Relaxed point defects in Zn20Si20N39As (P1)

Each is one defect in a periodic cell, named by the atoms that it adds and removes. Nearby atoms may have rearranged, and its site needn't be the most stable one. Unless it was free, the lattice is the bulk crystal's, which may come from another functional.

One Zn vacancy (As2N78Si40Zn39), relaxed in r2SCAN:
159
Lattice="-0.0156 12.5912 0.0149 0.4037 6.2817 -11.3762 -11.6944 -18.8724 -0.0188" pbc="T T T"
Si -5.702 -0.774 -11.243
Zn -5.748 2.331 -11.208
Si -5.762 5.498 -11.211
Zn -5.758 8.625 -11.208
N -7.769 -3.825 -11.103
N -7.756 2.462 -11.106
N -7.407 -0.941 -10.96
N -7.491 5.308 -10.909
N -2.559 3.768 -10.825
N -2.581 10.065 -10.831
N -2.697 0.948 -10.416
Zn -1.578 5.525 -10.431
N -2.723 7.241 -10.424
Si -1.663 8.646 -10.386
Zn -1.593 11.795 -10.417
Si -1.66 14.938 -10.394
Si -7.89 -2.385 -10.137
Si -7.983 3.844 -10.075
Zn -8.227 -5.54 -10.038
N -10.267 0.608 -9.971
Zn -8.234 0.772 -10.027
N -10.298 -5.782 -9.925
As -10.068 -2.302 -9.867
N -4.92 -0.623 -9.682
N -4.948 5.671 -9.669
As -10.181 -9.123 -9.59
Si -3.998 0.783 -9.254
N -5.05 2.181 -9.275
Zn -3.946 3.933 -9.292
Si -4.01 7.078 -9.25
N -5.071 8.475 -9.272
Zn -3.942 10.22 -9.281
Si -10.686 -7.046 -8.787
N -1.113 8.868 -8.777
N -1.045 15.144 -8.753
Zn -10.768 -4.201 -8.736
Si -10.715 -0.506 -8.743
N -7.231 -2.511 -8.532
N -7.223 3.782 -8.511
N -0.698 5.46 -8.546
N -0.711 11.723 -8.546
Zn -6.303 -0.747 -8.15
N -7.457 -5.321 -8.137
Si -6.35 -3.943 -8.113
N -7.449 0.976 -8.129
Si -6.347 2.352 -8.098
Zn -6.31 5.54 -8.136
Si -1.26 3.98 -7.767
Si -1.292 10.24 -7.773
Zn -1.349 7.21 -7.732
Zn -1.398 13.423 -7.697
N -3.384 0.632 -7.622
N -3.384 6.929 -7.624
N -2.981 4.117 -7.477
N -3.013 10.418 -7.453
N -9.734 -6.857 -7.339
N -9.756 -0.503 -7.305
Zn -8.696 -8.621 -7.054
Zn -8.739 -2.305 -7.083
Si -8.752 -5.477 -6.953
N -9.835 -4.091 -6.958
N -9.761 -10.317 -6.933
Si -8.762 0.878 -6.949
Si -3.635 -0.779 -6.637
Zn -3.682 2.384 -6.62
Si -3.623 5.522 -6.641
Zn -3.692 8.673 -6.617
N -5.716 -3.767 -6.497
N -5.713 2.531 -6.481
N -5.352 -0.947 -6.343
N -0.388 3.787 -6.252
N -5.341 5.346 -6.338
N -0.416 10.082 -6.251
Si -11.135 -10.186 -5.883
N -0.521 7.289 -5.859
Zn -11.114 -13.325 -5.83
Zn -11.126 -7.052 -5.846
Si -11.163 -3.903 -5.824
N -0.541 13.578 -5.844
Zn -6.034 -5.508 -5.496
Si -6.006 -2.353 -5.521
Zn -6.051 0.791 -5.481
Si -5.998 3.947 -5.505
N -8.074 -5.653 -5.358
N -8.078 0.641 -5.348
N -7.701 -8.456 -5.231
N -7.734 -2.171 -5.247
N -2.779 -0.606 -5.117
N -2.77 5.689 -5.117
Si -1.842 0.803 -4.717
N -2.904 2.203 -4.726
Zn -1.784 3.942 -4.74
Si -1.831 7.101 -4.713
N -2.906 8.494 -4.716
Zn -1.79 10.234 -4.742
Zn -8.432 -10.201 -4.384
Si -8.353 -7.066 -4.381
Zn -8.424 -3.907 -4.366
Si -8.367 -0.773 -4.38
N -10.486 -10.048 -4.249
N -10.479 -3.75 -4.226
N -10.077 -13.527 -4.078
N -10.085 -7.226 -4.094
N -5.165 -2.526 -3.99
N -5.161 3.776 -3.976
N -5.264 -5.332 -3.61
Si -4.212 -3.927 -3.586
Zn -4.174 -0.78 -3.616
N -5.279 0.963 -3.593
Si -4.224 2.366 -3.575
Zn -4.165 5.52 -3.611
Si -10.723 -14.937 -3.258
Si -10.729 -8.64 -3.28
Zn -10.794 -11.777 -3.225
Zn -10.807 -5.495 -3.217
N -1.152 0.624 -3.128
N -1.149 6.91 -3.109
N -0.759 4.103 -2.944
N -0.77 10.409 -2.936
N -7.522 -6.908 -2.845
N -7.535 -0.625 -2.84
N -7.643 -10.41 -2.482
Zn -6.531 -8.657 -2.479
Si -6.569 -5.503 -2.452
N -7.647 -4.11 -2.476
Zn -6.534 -2.363 -2.464
Si -6.591 0.785 -2.441
Si -1.449 -0.769 -2.143
Zn -1.531 2.339 -2.123
Si -1.435 5.508 -2.125
Zn -1.533 8.633 -2.122
N -3.536 -3.755 -1.977
N -3.551 2.531 -1.971
N -9.873 -8.833 -1.77
N -3.162 -0.954 -1.843
N -3.15 5.34 -1.835
N -9.898 -2.539 -1.711
Zn -8.904 -13.383 -1.329
N -10.028 -11.628 -1.293
Si -8.937 -10.237 -1.312
Zn -8.912 -7.082 -1.324
N -10.041 -5.329 -1.31
Si -8.939 -3.949 -1.299
Zn -3.817 -5.508 -0.968
Si -3.797 -2.347 -0.985
Zn -3.855 0.783 -0.953
Si -3.8 3.944 -0.987
N -5.845 -5.665 -0.864
N -5.901 0.608 -0.839
N -5.498 -8.474 -0.703
N -5.514 -2.181 -0.68
N -0.641 -0.605 -0.615
N -0.613 5.642 -0.583
Zn -11.488 -8.713 -0.53
Zn -11.445 -15.039 -0.414
Si -11.372 -18.093 -0.197
Si -11.372 -11.83 -0.173
N -0.818 2.115 -0.236
N -0.799 8.394 -0.209
